Relaxed crystal structures

Ba2SrSeO6 (Fm-3m), relaxed in r2SCAN:
{"group": "Fm-3m", "cell": {"a": 8.379}, "sites": [["Ba", "8c", 0.25, 0.25, 0.25], ["Sr", "4a", 0, 0, 0], ["Se", "4b", 0.5, 0.5, 0.5], ["O", "24e", 0.2838, 0, 0]]}
